Relaxed structures from a DFT study of these cases:
- methoxo(methyl)bis(methylcyclopentadienyl)hafnium adsorbed on a full inhibitor layer of acetylacetone (enol) (bound by Hacac + OH* → C5H7O2* + H2O; 3.3 per nm²) on amorphous HfO2 with 6.7 OH per nm²
- the reaction [C5H7O2]* + Hf(MeCp)2Me(OMe) → Me* + [C5H7O2]Hf(MeCp)2(OMe)* (Hf(MeCp)2Me(OMe) = methoxo(methyl)bis(methylcyclopentadienyl)hafnium) at a full inhibitor layer of acetylacetone (enol) (bound by Hacac + OH* → C5H7O2* + H2O; 3.3 per nm²) on amorphous HfO2 with 6.7 OH per nm²
- the reaction O-H* + Hf(MeCp)2Me(OMe) → O-Hf(MeCp)2(OMe)* + CH4 (Hf(MeCp)2Me(OMe) = methoxo(methyl)bis(methylcyclopentadienyl)hafnium) at a full inhibitor layer of acetylacetone (enol) (bound by Hacac + OH* → C5H7O2* + H2O; 3.3 per nm²) on amorphous HfO2 with 6.7 OH per nm²
- the reaction O-H* + Hf(MeCp)2Me(OMe) → O-Hf(MeCp)2Me* + MeOH (Hf(MeCp)2Me(OMe) = methoxo(methyl)bis(methylcyclopentadienyl)hafnium) at a full inhibitor layer of acetylacetone (enol) (bound by Hacac + OH* → C5H7O2* + H2O; 3.3 per nm²) on amorphous HfO2 with 6.7 OH per nm²
- methoxo(methyl)bis(methylcyclopentadienyl)hafnium adsorbed on a full inhibitor layer of acetylacetone (enol) (bound by Hacac + OH* → C5H7O2* + H2O; 3.3 per nm²), less one molecule per cell, on amorphous HfO2 with 6.7 OH per nm²
- the reaction O-H* + Hf(MeCp)2Me(OMe) → O-Hf(MeCp)2(OMe)* + CH4 (Hf(MeCp)2Me(OMe) = methoxo(methyl)bis(methylcyclopentadienyl)hafnium) at a full inhibitor layer of acetylacetone (enol) (bound by Hacac + OH* → C5H7O2* + H2O; 3.3 per nm²), less one molecule per cell, on amorphous HfO2 with 6.7 OH per nm²
- the reaction O-H* + Hf(MeCp)2Me(OMe) → O-Hf(MeCp)2Me* + MeOH (Hf(MeCp)2Me(OMe) = methoxo(methyl)bis(methylcyclopentadienyl)hafnium) at a full inhibitor layer of acetylacetone (enol) (bound by Hacac + OH* → C5H7O2* + H2O; 3.3 per nm²), less one molecule per cell, on amorphous HfO2 with 6.7 OH per nm²
- the reaction [C5H7O2]* + Hf(MeCp)2Me(OMe) → Me* + [C5H7O2]Hf(MeCp)2(OMe)* (Hf(MeCp)2Me(OMe) = methoxo(methyl)bis(methylcyclopentadienyl)hafnium) at a full inhibitor layer of acetylacetone (enol) (bound by Hacac + OH* → C5H7O2* + H2O; 3.3 per nm²), less one molecule per cell, on amorphous HfO2 with 6.7 OH per nm²

They can include metastable forms and reference structures, such as a clean host or a free molecule. Learned potentials proposed many of the starting structures, and made any amorphous part.

A slab (C29H52Hf29O67), relaxed in r2SCAN+rVV10 with the first 49 atoms held:
177
Lattice="11.0452 0 0 -0.3012 10.8186 0 0 0 32.5" pbc="T T F"
H 3.936 6.808 6
O 4.147 7.473 6.655
H 0.503 1.544 7.021
H 2.618 3.776 7.005
O 1.034 0.885 7.479
O 1.971 3.436 7.627
H 6.892 8.544 7.691
O 1.544 9.102 7.869
O 9.528 8.735 8.066
Hf 3.057 7.979 8.209
H 4.377 10.627 8.22
O 2.018 6.307 8.3
O 4.565 9.685 8.312
O 6.901 8.257 8.61
Hf -0.088 9.996 8.559
O 10.165 4.413 8.75
Hf 2.333 1.742 8.914
O 4.261 1.958 8.916
Hf 1.026 4.792 8.981
H 6.879 6.044 8.958
O 9.872 0.572 9.287
O 6.962 5.309 9.578
O 7.571 2.533 9.751
Hf 8.725 8.243 9.782
O 1.72 0.124 9.932
Hf 5.617 9.168 10.042
O 1.548 3.061 10.13
Hf 8.717 4.309 10.109
O 3.958 7.954 10.117
Hf 5.618 2.347 10.356
O 9.403 6.454 10.389
O 10.53 9.066 10.431
O 5.564 0.263 10.567
Hf 8.797 1.012 10.78
O 7.66 9.826 10.836
O 0.983 5.385 10.872
O 5.046 4.194 10.951
O 6.887 7.56 10.973
O 9.74 2.813 11.216
Hf 6.206 5.764 11.69
O 1.466 8.172 11.661
Hf 0.733 10.249 11.7
Hf -0.152 6.857 11.828
Hf 0.517 3.438 11.92
O 7.726 4.499 11.956
O 4.279 2.079 12.061
O 6.846 1.814 12.203
Hf 3.387 7.977 12.179
O 5.192 9.052 12.168
O 9.977 0.18 12.258
O 1.014 1.497 12.36
O 4.184 6.155 12.378
O 10.289 5.045 12.596
O 2.796 10.203 12.605
Hf 5.132 0.314 12.681
Hf 7.367 8.683 12.748
Hf 4.056 3.938 12.821
O 9.416 8.115 12.774
O 2.066 4.1 13.156
O 6.807 6.868 13.474
O 6.667 10.458 13.492
Hf 7.425 3.196 13.586
O 5.798 4.37 13.6
O 0.441 9.924 13.721
O 0.396 6.865 13.907
Hf 10.761 1.084 13.983
O -0.037 3.158 14.185
O 8.847 1.78 14.273
O 3 8.115 14.261
O 3.845 2.773 14.616
Hf 10.26 5.142 14.579
O 4.412 0.173 14.661
Hf 10.12 8.621 14.71
Hf 2.233 10.12 14.738
O 8.292 4.767 14.75
O 7.939 8.746 14.819
H 5.044 6.293 15.042
Hf 7.87 0.184 15.124
O 1.529 1.225 15.098
O 6.531 1.928 15.062
Hf 1.921 3.329 15.063
O 3.219 5.259 15.304
Hf 7.5 6.66 15.42
Hf 1.861 6.851 15.371
O 9.599 10.54 15.396
O 9.554 6.861 15.614
O 0.786 4.984 15.842
O 0.963 8.659 15.84
O 5.475 6.348 15.913
Hf 4.83 1.681 16.04
O 6.219 10.789 16.643
H 6.463 3.935 16.802
O 3.179 0.088 16.877
O 3.041 3.12 16.932
O 5.531 3.667 16.873
H 6.051 9.887 16.946
Hf 4.126 5.126 17.072
H 0.512 0.166 17.188
O 7.697 5.291 17.19
O 7.412 7.955 17.206
O 2.765 6.835 17.266
H 2.664 2.934 17.802
H 0.771 9.501 17.887
C 2.492 0.276 17.957
H 2.602 7.385 18.034
C 0.791 10.585 18.025
O 5.102 1.511 18.235
C 8.247 5.452 18.32
C 8.096 7.891 18.272
H 9.239 9.656 18.407
H 9.294 3.62 18.557
O 5.157 6.293 18.622
C 8.572 6.708 18.845
H 7.552 9.892 18.827
C 8.391 9.203 18.935
H 0.636 0.049 18.972
O 3.104 4.598 18.956
C 2.995 0.926 19.084
H 7.634 3.581 19.127
C 8.536 4.199 19.093
C 4.314 1.408 19.204
H 5.497 8.812 19.374
C 4.689 6.872 19.647
H 9.106 6.762 19.785
H 2.36 0.979 19.959
C 2.827 5.313 19.973
H 8.65 9.085 19.986
H 9.857 0.308 20.114
H 8.887 4.396 20.106
H 0.791 4.77 20.19
C 5.444 8.059 20.164
C 3.523 6.469 20.319
H -0.217 8.958 20.305
H 6.47 7.761 20.388
H 4.956 2.918 20.544
C 4.825 1.831 20.551
H 5.811 1.392 20.718
H 0.062 2.545 20.84
C 1.685 4.838 20.817
H 2.309 9.702 20.783
H 4.978 8.49 21.049
C 9.823 0.753 21.094
H 1.904 3.828 21.179
H 3.201 7.027 21.187
C 0.283 8.908 21.259
H 4.144 1.555 21.353
C 10.465 1.952 21.475
C 1.622 9.287 21.509
H 1.486 5.497 21.661
C 9.092 0.278 22.208
H 8.19 10.201 22.242
C 10.779 8.434 22.472
H 9.77 8.079 22.621
Hf 0.501 0.098 22.808
C 10.143 2.232 22.823
O 2.051 1.256 22.94
C 1.916 9.044 22.872
H 3.792 10.058 23.01
H 3.079 3.035 23.112
C 9.298 1.186 23.272
H 10.016 4.312 23.316
H 0.593 3.643 23.448
C 0.739 8.523 23.465
C 3.228 9.29 23.541
C 10.582 3.423 23.61
H 3.837 8.381 23.561
C 2.901 2.097 23.654
H 3.875 1.622 23.823
H 8.888 1.102 24.267
H 0.629 8.248 24.502
H 2.471 2.345 24.632
H 3.098 9.619 24.574
H 10.426 3.271 24.678
C 0.314 0.064 25.052
H 0.158 1.083 25.423
H 10.25 10.266 25.458
H 0.948 10.518 25.493

A slab (C29H52Hf29O67), relaxed in r2SCAN+rVV10 with the first 49 atoms held:
177
Lattice="11.0452 0 0 -0.3012 10.8186 0 0 0 32.5" pbc="T T F"
H 3.936 6.808 6
O 4.147 7.473 6.655
H 0.503 1.544 7.021
H 2.618 3.776 7.005
O 1.034 0.885 7.479
O 1.971 3.436 7.627
H 6.892 8.544 7.691
O 1.544 9.102 7.869
O 9.528 8.735 8.066
Hf 3.057 7.979 8.209
H 4.377 10.627 8.22
O 2.018 6.307 8.3
O 4.565 9.685 8.312
O 6.901 8.257 8.61
Hf -0.088 9.996 8.559
O 10.165 4.413 8.75
Hf 2.333 1.742 8.914
O 4.261 1.958 8.916
Hf 1.026 4.792 8.981
H 6.879 6.044 8.958
O 9.872 0.572 9.287
O 6.962 5.309 9.578
O 7.571 2.533 9.751
Hf 8.725 8.243 9.782
O 1.72 0.124 9.932
Hf 5.617 9.168 10.042
O 1.548 3.061 10.13
Hf 8.717 4.309 10.109
O 3.958 7.954 10.117
Hf 5.618 2.347 10.356
O 9.403 6.454 10.389
O 10.53 9.066 10.431
O 5.564 0.263 10.567
Hf 8.797 1.012 10.78
O 7.66 9.826 10.836
O 0.983 5.385 10.872
O 5.046 4.194 10.951
O 6.887 7.56 10.973
O 9.74 2.813 11.216
Hf 6.206 5.764 11.69
O 1.466 8.172 11.661
Hf 0.733 10.249 11.7
Hf -0.152 6.857 11.828
Hf 0.517 3.438 11.92
O 7.726 4.499 11.956
O 4.279 2.079 12.061
O 6.846 1.814 12.203
Hf 3.387 7.977 12.179
O 5.192 9.052 12.168
O 9.971 0.195 12.271
O 1.015 1.502 12.365
O 4.172 6.147 12.367
Hf 5.134 0.308 12.649
O 10.277 5.033 12.588
O 2.79 10.19 12.583
Hf 4.049 3.935 12.806
O 9.411 8.12 12.766
Hf 7.363 8.679 12.753
O 2.069 4.102 13.188
O 6.8 6.874 13.49
O 6.665 10.47 13.483
Hf 7.407 3.219 13.61
O 5.78 4.393 13.593
O 0.431 9.934 13.715
O 0.434 6.836 13.884
Hf 10.771 1.099 13.998
O -0.021 3.157 14.211
O 8.835 1.8 14.274
O 3.011 8.099 14.254
O 4.386 0.139 14.623
O 3.875 2.774 14.614
Hf 10.244 5.141 14.567
Hf 10.12 8.635 14.697
Hf 2.201 10.068 14.729
O 8.279 4.756 14.781
O 7.929 8.771 14.835
Hf 7.875 0.196 15.104
O 1.566 1.216 15.111
O 6.5 1.982 15.124
Hf 1.952 3.328 15.095
H 5.155 5.819 15.162
O 3.213 5.196 15.443
Hf 1.899 6.822 15.367
O 9.595 10.555 15.392
Hf 7.466 6.704 15.462
O 9.547 6.885 15.519
O 0.778 4.996 15.841
O 0.944 8.615 15.798
Hf 4.785 1.54 15.982
O 5.56 6.066 16.014
O 6.127 10.723 16.52
H 5.982 9.797 16.776
O 2.858 10.582 16.824
O 3.208 3 16.944
H 8.274 3.069 17.232
O 6.99 8.093 17.172
Hf 4.013 5.102 17.308
O 8.134 5.693 17.279
O 2.884 6.941 17.257
O 5.696 3.799 17.515
H 10.751 5.291 17.629
H 0.555 3.375 17.724
H 0.398 10.256 17.657
H 1.04 1.677 17.799
H 7.274 1.723 17.809
H 2.863 2.834 17.831
C 2.501 10.286 18.025
O 4.997 1.338 18.142
C 7.707 2.683 18.086
C 8.951 6.248 18.08
H 2.636 7.372 18.079
H 1.022 8.711 18.1
H 10.436 2.135 18.163
C 7.698 8.326 18.204
C 0.431 2.443 18.282
C 1.121 9.775 18.317
C 6.633 3.678 18.377
C 10.11 5.429 18.507
C 8.794 7.545 18.573
H 7.485 10.424 18.553
H 9.769 4.443 18.815
H 8.373 2.559 18.939
O 2.847 4.703 18.93
O 5.151 6.127 18.929
C 4.705 0.598 19.119
C 7.301 9.481 19.072
C 3.349 10.495 19.11
H 6.223 9.427 19.245
H 10.692 5.889 19.298
H 9.432 7.877 19.382
H 0.87 9.966 19.361
C 6.729 4.463 19.527
H 2.849 1.776 19.743
C 0.794 2.579 19.729
C 6.053 5.664 19.717
H 3.806 6.596 19.892
H 7.833 9.479 20.022
H 3.001 10.152 20.072
H 6.48 1.042 20.221
H 7.526 4.236 20.224
C 2.014 2.155 20.301
C 5.418 0.883 20.409
O 3.005 6.815 20.429
H 10.036 3.444 20.724
Hf 2.045 4.604 20.714
H 5.026 1.818 20.822
C -0.01 3.047 20.798
H 7.501 6.779 20.818
H 0.698 7.036 20.813
C 6.448 6.51 20.894
H 5.865 7.426 20.929
H 4.008 8.562 20.876
H 5.284 0.092 21.147
H 9.35 5.878 21.082
C 3.342 7.848 21.359
C 0.451 6.277 21.55
C 1.949 2.306 21.704
H 4.626 3.769 21.658
H 2.423 8.348 21.659
C 10.148 5.871 21.811
H 6.32 5.953 21.823
C 0.694 2.864 22.011
C 3.847 4.433 22.051
H 4.308 5.415 22.185
H 3.835 7.44 22.245
H 2.725 2.049 22.407
C 1.158 6.094 22.797
H 0.331 3.133 22.988
H 3.584 4.075 23.05
H 2.166 6.399 23.033
C 10.051 5.425 23.116
H 9.17 4.998 23.581
C 0.282 5.544 23.729
C 0.631 5.115 25.114
H 0.542 4.03 25.239
H 1.656 5.391 25.367
H -0.034 5.569 25.854

A slab (C28H48Hf29O66), relaxed in r2SCAN+rVV10 with the first 49 atoms held:
171
Lattice="11.0452 0 0 -0.3012 10.8186 0 0 0 32.5" pbc="T T F"
H 3.936 6.808 6
O 4.147 7.473 6.655
H 0.503 1.544 7.021
H 2.618 3.776 7.005
O 1.034 0.885 7.479
O 1.971 3.436 7.627
H 6.892 8.544 7.691
O 1.544 9.102 7.869
O 9.528 8.735 8.066
Hf 3.057 7.979 8.209
H 4.377 10.627 8.22
O 2.018 6.307 8.3
O 4.565 9.685 8.312
O 6.901 8.257 8.61
Hf -0.088 9.996 8.559
O 10.165 4.413 8.75
Hf 2.333 1.742 8.914
O 4.261 1.958 8.916
Hf 1.026 4.792 8.981
H 6.879 6.044 8.958
O 9.872 0.572 9.287
O 6.962 5.309 9.578
O 7.571 2.533 9.751
Hf 8.725 8.243 9.782
O 1.72 0.124 9.932
Hf 5.617 9.168 10.042
O 1.548 3.061 10.13
Hf 8.717 4.309 10.109
O 3.958 7.954 10.117
Hf 5.618 2.347 10.356
O 9.403 6.454 10.389
O 10.53 9.066 10.431
O 5.564 0.263 10.567
Hf 8.797 1.012 10.78
O 7.66 9.826 10.836
O 0.983 5.385 10.872
O 5.046 4.194 10.951
O 6.887 7.56 10.973
O 9.74 2.813 11.216
Hf 6.206 5.764 11.69
O 1.466 8.172 11.661
Hf 0.733 10.249 11.7
Hf -0.152 6.857 11.828
Hf 0.517 3.438 11.92
O 7.726 4.499 11.956
O 4.279 2.079 12.061
O 6.846 1.814 12.203
Hf 3.387 7.977 12.179
O 5.192 9.052 12.168
O 9.964 0.194 12.275
O 1.01 1.5 12.365
O 4.173 6.147 12.369
O 10.279 5.032 12.589
O 2.789 10.19 12.585
Hf 5.13 0.31 12.654
Hf 7.364 8.686 12.746
Hf 4.049 3.934 12.81
O 9.417 8.119 12.758
O 2.069 4.1 13.191
O 6.801 6.877 13.483
O 6.658 10.473 13.484
Hf 7.404 3.218 13.611
O 5.781 4.394 13.593
O 0.428 9.937 13.713
O 0.441 6.829 13.883
Hf 10.768 1.1 14.001
O -0.021 3.157 14.215
O 8.832 1.8 14.283
O 3.013 8.095 14.255
O 4.381 0.147 14.631
O 3.876 2.772 14.616
Hf 10.25 5.138 14.57
Hf 10.122 8.636 14.688
Hf 2.198 10.073 14.729
O 8.28 4.765 14.776
O 7.939 8.778 14.805
Hf 7.869 0.196 15.107
O 1.56 1.216 15.109
O 6.495 1.976 15.123
Hf 1.956 3.329 15.102
H 5.133 5.921 15.153
Hf 7.478 6.709 15.447
Hf 1.901 6.817 15.37
O 9.593 10.554 15.4
O 3.208 5.189 15.453
O 9.551 6.886 15.511
O 0.949 8.615 15.788
O 0.772 4.993 15.863
Hf 4.782 1.546 16.001
O 5.56 6.122 16.006
O 6.12 10.735 16.533
H 6.019 9.818 16.833
O 2.83 10.584 16.821
O 3.208 2.983 16.94
O 7.204 8.172 17.167
H 8.242 2.931 17.285
Hf 4.048 5.104 17.312
O 8.12 5.676 17.267
O 2.879 6.924 17.27
O 5.704 3.763 17.477
H 0.384 10.277 17.663
H 2.911 2.834 17.848
H 10.831 5.206 17.832
H 7.204 1.643 17.911
H 0.58 3.236 17.95
H 3.026 7.648 17.883
H 0.975 8.696 18.018
C 2.483 10.232 18.012
H 1.232 1.604 18.094
C 8.985 6.149 18.061
C 8.08 8.412 18.063
H 8.628 10.465 18.076
O 4.947 1.29 18.191
C 7.656 2.603 18.151
C 1.095 9.743 18.294
H 10.581 1.898 18.415
C 6.607 3.642 18.383
C 0.539 2.317 18.539
C 9.043 7.489 18.461
H 9.612 4.2 18.609
C 10.012 5.207 18.565
C 8.078 9.765 18.718
O 5.237 6.183 18.758
H 7.064 10.147 18.817
H 8.312 2.493 19.015
O 3.003 4.59 18.99
C 4.718 0.46 19.112
C 3.366 10.348 19.083
H 9.777 7.782 19.2
H 0.861 9.88 19.35
H 1.151 6.983 19.388
C 6.69 4.466 19.502
H 10.42 5.504 19.522
C 6.076 5.722 19.592
H 8.575 9.745 19.687
C 0.857 2.539 19.984
H 3.079 9.89 20.022
H 2.758 1.436 20.195
H 7.445 4.231 20.241
H 6.326 1.292 20.269
H 7.371 7.228 20.32
C 5.51 0.582 20.386
C 1.451 6.836 20.414
H 3.615 7.34 20.355
C 1.975 2.011 20.662
C 6.515 6.656 20.685
H 5.595 10.426 20.691
H 10.193 3.736 20.772
Hf 2.291 4.533 20.796
C 2.756 7.023 20.93
H 5.719 7.357 20.926
C 0.089 3.242 20.95
H 4.86 0.933 21.192
H 10.635 6.104 21.411
H 4.637 3.154 21.49
C 0.642 6.337 21.461
H 6.829 6.116 21.578
H 4.951 4.859 21.752
C 4.205 4.076 21.891
C 1.881 2.34 22.037
C 0.707 3.088 22.217
C 2.754 6.657 22.3
C 1.45 6.216 22.613
H 2.589 2.068 22.803
H 4.834 6.77 22.854
H 4.078 3.941 22.969
H 0.346 3.497 23.147
C 3.845 6.845 23.298
H 1.128 5.87 23.584
H 3.76 7.837 23.754
H 3.782 6.108 24.099

A slab (C15H32Hf28O66), relaxed in r2SCAN+rVV10 with the first 49 atoms held:
141
Lattice="11.0452 0 0 -0.3012 10.8186 0 0 0 30" pbc="T T F"
H 3.936 6.808 6
O 4.147 7.473 6.655
H 0.503 1.544 7.021
H 2.618 3.776 7.005
O 1.034 0.885 7.479
O 1.971 3.436 7.627
H 6.892 8.544 7.691
O 1.544 9.102 7.87
O 9.528 8.735 8.066
Hf 3.057 7.979 8.209
H 4.377 10.627 8.22
O 2.018 6.307 8.3
O 4.565 9.685 8.312
O 6.901 8.257 8.61
Hf -0.088 9.996 8.559
O 10.165 4.413 8.75
Hf 2.333 1.742 8.914
O 4.261 1.958 8.916
Hf 1.026 4.792 8.981
H 6.879 6.044 8.958
O 9.872 0.572 9.287
O 6.962 5.309 9.578
O 7.571 2.533 9.751
Hf 8.725 8.243 9.782
O 1.72 0.124 9.932
Hf 5.617 9.168 10.042
O 1.548 3.061 10.13
Hf 8.717 4.309 10.109
O 3.958 7.954 10.117
Hf 5.618 2.347 10.356
O 9.403 6.454 10.389
O 10.53 9.066 10.431
O 5.564 0.263 10.567
Hf 8.797 1.012 10.78
O 7.66 9.826 10.836
O 0.983 5.385 10.872
O 5.046 4.194 10.951
O 6.887 7.56 10.973
O 9.74 2.813 11.216
Hf 6.206 5.764 11.69
O 1.466 8.172 11.661
Hf 0.733 10.249 11.7
Hf -0.152 6.857 11.828
Hf 0.517 3.438 11.92
O 7.726 4.499 11.956
O 4.279 2.079 12.061
O 6.846 1.814 12.203
Hf 3.387 7.977 12.179
O 5.192 9.052 12.168
O 9.975 0.171 12.241
O 1.009 1.501 12.368
O 4.158 6.148 12.382
O 10.289 5.04 12.588
O 2.805 10.195 12.616
Hf 5.149 0.315 12.685
Hf 4.006 3.956 12.757
O 9.393 8.121 12.756
Hf 7.347 8.686 12.765
O 2.027 4.155 13.185
O 6.809 6.851 13.45
Hf 7.392 3.196 13.624
O 5.758 4.351 13.585
O 6.611 10.422 13.59
O 0.441 9.889 13.708
O 0.402 6.898 13.875
Hf 10.696 1.053 13.959
O -0.082 3.129 14.216
O 8.805 1.784 14.291
O 3.049 8.119 14.29
O 4.368 0.324 14.637
O 3.755 2.963 14.584
Hf 10.35 5.147 14.551
O 8.363 4.749 14.708
Hf 10.099 8.6 14.682
Hf 2.244 10.161 14.726
O 7.944 8.677 14.844
O 1.491 1.139 15.054
Hf 1.844 3.18 15.096
Hf 7.853 0.196 15.225
O 6.489 1.934 15.238
O 9.582 10.52 15.334
Hf 7.534 6.63 15.374
H 4.909 7.186 15.435
Hf 1.858 6.992 15.462
O 9.609 6.815 15.592
O 1.037 5.022 15.707
O 0.936 8.677 15.875
O 5.559 6.742 15.995
Hf 4.634 1.857 16.055
H 6.119 3.975 16.588
O 5.163 3.898 16.743
O 3.254 0.07 16.843
O 2.735 2.761 16.909
O 3.107 6.576 16.872
O 6.891 10.537 17.026
O 7.341 5.257 17.061
H 7.056 9.603 17.244
H 8.902 3.131 17.269
O 7.819 7.791 17.377
H 0.361 10.733 17.407
H 2.908 3.406 17.642
Hf 4.684 5.698 17.695
C 8.281 5.038 17.926
C 2.687 0.15 18.009
O 5.227 1.563 18.077
H 1.087 9.293 18.074
C 8.566 3.599 18.203
C 1.033 10.376 18.191
C 8.574 7.423 18.319
H 7.636 3.091 18.476
C 8.944 6.075 18.549
H 2.382 5.077 18.583
O 3.244 4.672 18.709
O 5.012 7.518 18.739
H 9.989 8.932 18.699
H 9.324 3.456 18.971
C 3.281 0.751 19.112
C 4.531 1.377 19.119
C 9.122 8.499 19.206
H 5.902 9.915 19.17
H 0.632 10.628 19.171
H 9.686 5.854 19.305
H 8.39 9.298 19.32
O 5.849 5.076 19.443
C 5.603 7.905 19.799
H 2.734 0.718 20.043
C 5.575 9.374 20.063
H 9.44 8.122 20.177
H 4.539 9.675 20.24
H 6.169 1.717 20.429
C 5.095 1.906 20.397
H 4.954 2.991 20.376
C 6.34 5.663 20.456
C 6.246 7.039 20.685
H 7.706 4.095 20.924
H 6.184 9.653 20.923
H 4.607 1.492 21.278
C 7.056 4.794 21.45
H 6.716 7.452 21.566
H 6.32 4.2 21.998
H 7.635 5.377 22.164

A slab (C29H52Hf29O67), relaxed in r2SCAN+rVV10 with the first 49 atoms held:
177
Lattice="11.0452 0 0 -0.3012 10.8186 0 0 0 32.5" pbc="T T F"
H 3.936 6.808 6
O 4.147 7.473 6.655
H 0.503 1.544 7.021
H 2.618 3.776 7.005
O 1.034 0.885 7.479
O 1.971 3.436 7.627
H 6.892 8.544 7.691
O 1.544 9.102 7.869
O 9.528 8.735 8.066
Hf 3.057 7.979 8.209
H 4.377 10.627 8.22
O 2.018 6.307 8.3
O 4.565 9.685 8.312
O 6.901 8.257 8.61
Hf -0.088 9.996 8.559
O 10.165 4.413 8.75
Hf 2.333 1.742 8.914
O 4.261 1.958 8.916
Hf 1.026 4.792 8.981
H 6.879 6.044 8.958
O 9.872 0.572 9.287
O 6.962 5.309 9.578
O 7.571 2.533 9.751
Hf 8.725 8.243 9.782
O 1.72 0.124 9.932
Hf 5.617 9.168 10.042
O 1.548 3.061 10.13
Hf 8.717 4.309 10.109
O 3.958 7.954 10.117
Hf 5.618 2.347 10.356
O 9.403 6.454 10.389
O 10.53 9.066 10.431
O 5.564 0.263 10.567
Hf 8.797 1.012 10.78
O 7.66 9.826 10.836
O 0.983 5.385 10.872
O 5.046 4.194 10.951
O 6.887 7.56 10.973
O 9.74 2.813 11.216
Hf 6.206 5.764 11.69
O 1.466 8.172 11.661
Hf 0.733 10.249 11.7
Hf -0.152 6.857 11.828
Hf 0.517 3.438 11.92
O 7.726 4.499 11.956
O 4.279 2.079 12.061
O 6.846 1.814 12.203
Hf 3.387 7.977 12.179
O 5.192 9.052 12.168
O 9.977 0.171 12.241
O 1.011 1.497 12.361
O 4.153 6.145 12.378
O 10.289 5.042 12.591
O 2.81 10.189 12.615
Hf 5.159 0.319 12.679
Hf 4.007 3.958 12.758
O 9.39 8.119 12.751
Hf 7.343 8.685 12.766
O 2.029 4.146 13.186
O 6.79 6.855 13.45
Hf 7.398 3.199 13.627
O 5.76 4.348 13.587
O 6.612 10.426 13.589
O 0.448 9.89 13.707
O 0.403 6.9 13.877
Hf 10.707 1.048 13.956
O -0.072 3.127 14.204
O 8.81 1.777 14.285
O 3.059 8.118 14.298
O 4.37 0.358 14.618
O 3.754 3.003 14.612
Hf 10.345 5.151 14.555
O 8.361 4.742 14.708
Hf 10.097 8.59 14.678
Hf 2.261 10.164 14.708
O 7.937 8.682 14.838
O 1.53 1.141 15.036
Hf 1.838 3.19 15.102
Hf 7.867 0.186 15.221
O 6.496 1.951 15.253
O 9.589 10.512 15.322
Hf 7.499 6.625 15.38
Hf 1.864 6.998 15.473
H 4.885 7.203 15.512
O 9.594 6.809 15.579
O 1.047 5.03 15.699
O 0.93 8.676 15.868
O 5.534 6.73 16.048
Hf 4.647 1.876 16.051
H 10.004 2.182 16.587
H 6.011 4.088 16.648
O 3.344 0.053 16.833
O 5.064 3.94 16.829
O 2.729 2.756 16.956
O 7.279 5.244 17.021
O 3.057 6.624 16.953
O 6.935 10.509 17.028
H 0.567 1.661 17.15
H 7.11 9.569 17.21
O 7.845 7.756 17.332
C 10.699 2.176 17.426
H 8.25 2.932 17.506
H 0.559 10.443 17.604
H 10.926 3.203 17.714
H 2.852 3.414 17.661
Hf 4.579 5.71 17.83
O 5.345 1.568 18.024
C 8.136 4.99 17.952
H 1.43 9.033 18.137
C 2.609 10.79 18.054
H 10.234 1.655 18.261
C 8.609 7.365 18.259
C 1.316 10.103 18.31
C 8.139 3.568 18.384
C 8.895 5.999 18.518
H 10.208 8.671 18.661
H 7.151 3.342 18.786
H 0.756 6.709 18.798
O 5.166 7.509 18.78
H 8.624 9.344 19.039
C 3.598 0.48 19.15
C 4.794 1.204 19.1
H 8.903 3.327 19.117
O 3.242 4.855 19.063
C 9.23 8.441 19.094
H 6.2 9.864 19.113
H 1.767 2.397 19.272
H 9.579 5.755 19.316
H 0.985 10.267 19.335
O 5.862 5.044 19.527
H 3.056 7.882 19.495
C 1.074 6.919 19.81
C 5.854 7.874 19.797
H 10.664 3.865 19.903
C 5.937 9.341 20.037
H 3.162 0.287 20.12
H 9.398 8.14 20.127
H 6.56 1.494 20.238
C 2.303 7.527 20.182
C 1.505 2.749 20.257
H 4.941 9.689 20.316
C 5.485 1.637 20.356
H 5.305 2.711 20.469
C 6.44 5.607 20.499
C 0.379 3.531 20.589
C 6.47 6.995 20.678
Hf 2.371 5.06 20.809
H 6.639 9.59 20.832
H 7.94 4.161 20.958
C 0.38 6.607 20.995
H 10.456 6.142 21.07
H 5.136 1.111 21.243
C 2.264 2.575 21.434
H 3.209 2.066 21.519
C 7.164 4.726 21.478
H 7.023 7.404 21.512
C 2.361 7.598 21.588
H 6.464 4.002 21.898
C 0.432 3.802 21.982
O 3.933 5.123 21.994
C 1.187 6.99 22.092
H 4.42 7.922 22.106
H 7.617 5.298 22.286
H 3.379 9.337 22.287
C 3.424 8.249 22.405
C 1.594 3.212 22.51
H 10.753 4.366 22.551
H 0.94 6.873 23.139
C 4.453 5.304 23.268
H 5.281 6.024 23.252
H 3.296 8.03 23.466
H 4.843 4.361 23.675
C 1.995 3.177 23.947
H 3.7 5.68 23.975
H 3.052 2.941 24.058
H 1.807 4.129 24.449
H 1.429 2.41 24.484
